Relaxed structures: Zn0.375Cd0.625Se/Hg0.5Cd0.5S0.875Se0.125 on InP(001)

Each layer is strained to the substrate's lattice, and an alloy is one quasirandom cell.

Bulk Hg0.5Cd0.5S0.875Se0.125, strained in its (001) plane (8 Cd, 8 Hg, 14 S and 2 Se atoms), relaxed in r2SCAN+rVV10:
32
Lattice="8.3226 0 0 0 8.3226 0 0 0 11.9294" pbc="T T T"
Cd 0.07 4.23 0.748
Cd 4.093 4.167 0.678
Cd 4.157 8.316 0.734
Hg 0.007 8.261 0.795
Se 6.226 4.163 2.22
S 6.216 8.31 2.231
S 2.099 4.19 2.25
S 2.112 8.302 2.253
Hg 2.084 2.082 3.716
Cd 2.083 6.247 3.743
Hg 6.244 2.021 3.778
Hg 6.231 6.289 3.797
S 0.017 2.074 5.239
S 4.149 2.081 5.247
S 4.13 6.232 5.237
S 0.022 6.252 5.228
Hg 0.001 0 6.737
Hg 0.003 4.165 6.722
Cd 4.164 4.164 6.697
Hg 4.155 8.311 6.714
S 2.109 4.177 8.194
S 6.221 4.195 8.185
S 2.087 8.304 8.213
S 6.231 8.3 8.208
Cd 2.145 2.081 9.611
Hg 6.178 2.095 9.648
Cd 2.087 6.24 9.683
Cd 6.236 6.239 9.704
S 0.009 6.239 11.142
Se 0.025 2.083 11.166
S 4.129 2.066 11.187
S 4.153 6.256 11.165

A superlattice of the two layers (27 Cd, 12 Hg, 21 S, 27 Se and 9 Zn atoms), relaxed in r2SCAN:
96
Lattice="8.3226 0 0 0 8.3226 0 0 0 35.9195" pbc="T T T"
Zn 0.024 0.055 0.765
Cd 4.152 0.061 0.847
Cd 0.005 4.123 0.779
Cd 4.161 4.104 0.805
Se 1.95 0.126 2.289
Se 6.38 0.133 2.254
Se 2.075 4.044 2.402
Se 6.252 4.051 2.391
Zn 2.033 2.048 3.814
Zn 6.285 2.046 3.797
Cd 2.032 6.283 3.774
Cd 6.291 6.3 3.756
Se 4.163 1.956 5.104
Se 8.316 2.081 5.241
Se 4.166 6.342 5.288
Se 8.317 6.237 5.416
Zn 4.159 0.034 6.643
Zn 8.318 0.035 6.655
Cd 4.157 4.097 6.667
Zn 8.314 4.121 6.671
Se 2.077 0.017 7.983
Se 6.238 0.018 7.986
Se 1.954 4.159 8.126
Se 6.357 4.16 8.127
Cd 2.017 2.035 9.665
Cd 6.293 2.038 9.663
Cd 2.021 6.303 9.671
Cd 6.289 6.302 9.67
Se 4.157 2.079 11.171
Se 4.157 6.242 11.221
Se 8.314 1.955 11.336
Se 8.315 6.378 11.381
Cd 4.165 0.026 12.801
Zn 8.302 0.034 12.849
Cd 4.159 4.132 12.796
Cd 8.319 4.144 12.799
Se 1.977 0.106 14.28
Se 6.331 0.095 14.314
Se 2.082 4.064 14.402
Se 6.236 4.058 14.406
Zn 2.063 2.045 15.787
Zn 6.26 2.053 15.808
Cd 2.064 6.29 15.81
Cd 6.251 6.264 15.843
Se 4.151 2.019 17.136
Se 0.011 2.065 17.165
Se 0.01 6.235 17.423
Se 4.145 6.274 17.398
Cd 4.092 4.067 18.811
Hg 0.001 0.077 18.94
Cd 4.16 0.073 18.941
Cd 0.071 4.064 18.884
S 2.095 0.026 20.421
S 6.231 0.04 20.411
S 2.099 4.135 20.393
Se 6.226 4.106 20.363
Cd 2.074 6.236 21.84
Hg 2.088 2.089 21.94
Hg 6.253 6.272 21.888
Hg 6.245 2.035 22.015
S 4.135 6.226 23.34
S 0.027 6.249 23.362
S 0.022 2.073 23.45
S 4.147 2.077 23.456
Hg 0.008 4.19 24.896
Cd 4.164 4.194 24.853
Hg 0.003 8.293 24.914
Hg 4.157 8.265 24.868
S 6.217 4.2 26.345
S 2.118 4.181 26.359
S 2.097 8.299 26.386
S 6.226 8.297 26.378
Cd 2.152 2.084 27.781
Hg 6.173 2.102 27.814
Cd 2.099 6.236 27.854
Cd 6.232 6.236 27.87
Se 0.024 2.09 29.331
S 0.011 6.227 29.292
S 4.158 6.237 29.342
S 4.132 2.086 29.375
Cd 0.064 4.235 30.847
Cd 4.104 4.175 30.831
Cd 4.163 8.311 30.813
Hg 0.001 8.25 30.862
S 2.107 8.272 32.316
S 6.222 8.274 32.308
S 2.079 4.222 32.378
Se 6.249 4.2 32.365
Hg 2.054 2.061 33.748
Hg 6.283 1.995 33.826
Cd 2.069 6.278 33.887
Hg 6.263 6.317 33.97
S 4.148 2.071 35.23
S 0.027 1.961 35.329
S 4.128 6.255 35.376
S 0.039 6.374 35.446
